Relaxed crystal structures

LaCmAu2 (P63/mmc), relaxed in r2SCAN:
{"group": "P6_3/mmc", "cell": {"a": 4.304, "c": 14.39}, "sites": [["La", "2a", 0, 0, 0], ["Cm", "2c", "1/3", "2/3", 0.25], ["Au", "4f", "1/3", "2/3", 0.6332]]}

LaCmAu2 (Amm2), relaxed in r2SCAN:
{"group": "Amm2", "cell": {"a": 4.748, "b": 3.942, "c": 11.298}, "sites": [["La", "2a", 0, 0, 0.136], ["Au", "2a", 0, 0, 0.4098], ["Cm", "2b", 0.5, 0, 0.8635], ["Au", "2b", 0.5, 0, 0.5854]]}

LaCmAu2 (P21/m), relaxed in r2SCAN:
{"group": "P2_1/m", "cell": {"a": 7.527, "b": 4.797, "c": 5.845, "beta": 92.31}, "sites": [["La", "2e", 0.1904, 0.25, 0.149], ["Cm", "2e", 0.6831, 0.25, 0.3573], ["Au", "2e", 0.0467, 0.25, 0.6467], ["Au", "2e", 0.5349, 0.25, 0.841]]}

LaCmAu2 (Fm-3m), relaxed in r2SCAN:
{"group": "Fm-3m", "cell": {"a": 7.427}, "sites": [["La", "4a", 0, 0, 0], ["Cm", "4b", 0.5, 0.5, 0.5], ["Au", "8c", 0.25, 0.25, 0.25]]}

LaCmAu2 (P21/m), relaxed in r2SCAN:
{"group": "P2_1/m", "cell": {"a": 7.879, "b": 4.759, "c": 5.968, "beta": 109.13}, "sites": [["La", "2e", 0.0696, 0.25, 0.2722], ["Cm", "2e", 0.5664, 0.25, 0.2719], ["Au", "2e", 0.2175, 0.25, 0.827], ["Au", "2e", 0.6946, 0.25, 0.8216]]}

LaCmAu2 (Pnma), relaxed in r2SCAN:
{"group": "Pnma", "cell": {"a": 14.958, "b": 4.776, "c": 5.908}, "sites": [["Cm", "4c", 0.0326, 0.25, 0.2443], ["Au", "4c", 0.0977, 0.25, 0.738], ["Au", "4c", 0.1407, 0.75, 0.0497], ["La", "4c", 0.2158, 0.75, 0.5425]]}

LaCmAu2 (C2/m), relaxed in r2SCAN:
{"group": "C2/m", "cell": {"a": 11.307, "b": 3.93, "c": 9.511, "beta": 89.97}, "sites": [["La", "4i", 0.1351, 0, 0.8712], ["Cm", "4i", 0.1374, 0, 0.3787], ["Au", "4i", 0.4116, 0, 0.869], ["Au", "4i", 0.412, 0, 0.3806]]}

LaCmAu2 (Pbcm), relaxed in r2SCAN:
{"group": "Pbcm", "cell": {"a": 39.321, "b": 11.285, "c": 4.762}, "sites": [["La", "4d", 0.0258, 0.3854, 0.25], ["La", "4d", 0.0779, 0.8856, 0.25], ["La", "4d", 0.1295, 0.3856, 0.25], ["La", "4d", 0.1816, 0.8847, 0.25], ["La", "4d", 0.2329, 0.3871, 0.25], ["Cm", "4d", 0.2827, 0.8853, 0.25], ["Cm", "4d", 0.3318, 0.3879, 0.25], ["Cm", "4d", 0.3794, 0.8875, 0.25], ["Cm", "4d", 0.428, 0.3872, 0.25], ["Cm", "4d", 0.4757, 0.8873, 0.25], ["Au", "4d", 0.026, 0.663, 0.25], ["Au", "4d", 0.0776, 0.1631, 0.25], ["Au", "4d", 0.1296, 0.663, 0.25], ["Au", "4d", 0.1811, 0.1625, 0.25], ["Au", "4d", 0.2342, 0.6637, 0.25], ["Au", "4d", 0.2843, 0.1605, 0.25], ["Au", "4d", 0.331, 0.6619, 0.25], ["Au", "4d", 0.3798, 0.1615, 0.25], ["Au", "4d", 0.4275, 0.6614, 0.25], ["Au", "4d", 0.4761, 0.1613, 0.25]]}

LaCmAu2 (Pbcm), relaxed in r2SCAN:
{"group": "Pbcm", "cell": {"a": 7.854, "b": 11.296, "c": 4.763}, "sites": [["La", "4d", 0.1278, 0.3863, 0.25], ["Cm", "4d", 0.3749, 0.886, 0.25], ["Au", "4d", 0.1346, 0.6629, 0.25], ["Au", "4d", 0.3872, 0.161, 0.25]]}

LaCmAu2 (Pmn21), relaxed in r2SCAN:
{"group": "Pmn2_1", "cell": {"a": 4.809, "b": 7.52, "c": 5.827}, "sites": [["La", "2a", 0, 0.936, 0.145], ["Cm", "2a", 0, 0.4372, 0.3513], ["Au", "2a", 0, 0.7779, 0.6538], ["Au", "2a", 0, 0.3033, 0.8454]]}

LaAu (Pnma), no spin, relaxed in r2SCAN:
{"group": "Pnma", "cell": {"a": 7.647, "b": 4.872, "c": 5.928}, "sites": [["La", "4c", 0.1873, 0.25, 0.1455], ["Au", "4c", 0.0406, 0.25, 0.6505]]}

LaCmAu2 (Pmmn), relaxed in r2SCAN:
{"group": "Pmmn", "origin": 2, "cell": {"a": 4.751, "b": 3.934, "c": 11.32}, "sites": [["La", "2a", 0.25, 0.25, 0.8817], ["Au", "2a", 0.25, 0.25, 0.1688], ["Cm", "2b", 0.25, 0.75, 0.3898], ["Au", "2b", 0.25, 0.75, 0.6561]]}
